Relaxed crystal structures

CaTiPd2 (P4/mmm), relaxed in r2SCAN:
{"group": "P4/mmm", "cell": {"a": 3.231, "c": 7.141}, "sites": [["Ca", "1a", 0, 0, 0], ["Ti", "1b", 0, 0, 0.5], ["Pd", "2h", 0.5, 0.5, 0.3027]]}

CaTi3S6 (P-31m), relaxed in r2SCAN:
{"group": "P-31m", "cell": {"a": 5.975, "c": 6.833}, "sites": [["Ca", "1b", 0, 0, 0.5], ["Ti", "1a", 0, 0, 0], ["Ti", "2c", "1/3", "2/3", 0], ["S", "6k", 0.3349, 0, 0.2096]]}

CaTi4N5 (R-3m), relaxed in r2SCAN:
{"group": "R-3m", "cell": {"a": 3.039, "c": 38.292}, "sites": [["Ca", "3a", 0, 0, 0], ["Ti", "6c", 0, 0, 0.4046], ["Ti", "6c", 0, 0, 0.1981], ["N", "6c", 0, 0, 0.291], ["N", "6c", 0, 0, 0.1036], ["N", "3b", 0, 0, 0.5]]}

CaTi5Pd2 (P4/mmm), relaxed in r2SCAN:
{"group": "P4/mmm", "cell": {"a": 3.268, "c": 13.598}, "sites": [["Ca", "1a", 0, 0, 0], ["Pd", "2h", 0.5, 0.5, 0.1586], ["Ti", "2g", 0, 0, 0.2586], ["Ti", "2h", 0.5, 0.5, 0.3818], ["Ti", "1b", 0, 0, 0.5]]}

CaTi2N3 (Pmmn), relaxed in r2SCAN:
{"group": "Pmmn", "origin": 2, "cell": {"a": 3.217, "b": 4.126, "c": 10.585}, "sites": [["Ca", "2a", 0.25, 0.25, 0.8911], ["Ti", "2a", 0.25, 0.25, 0.2909], ["Ti", "2a", 0.25, 0.25, 0.58], ["N", "2a", 0.25, 0.25, 0.1181], ["N", "2b", 0.25, 0.75, 0.3075], ["N", "2b", 0.25, 0.75, 0.5786]]}

CaTi2N3 (P-3m1), relaxed in r2SCAN:
{"group": "P-3m1", "cell": {"a": 3.075, "c": 15.766}, "sites": [["Ti", "1a", 0, 0, 0], ["N", "2d", "1/3", "2/3", 0.0717], ["Ca", "2d", "1/3", "2/3", 0.8273], ["N", "2c", 0, 0, 0.2767], ["Ti", "2d", "1/3", "2/3", 0.3457], ["N", "2d", "1/3", "2/3", 0.5763], ["Ti", "1b", 0, 0, 0.5]]}
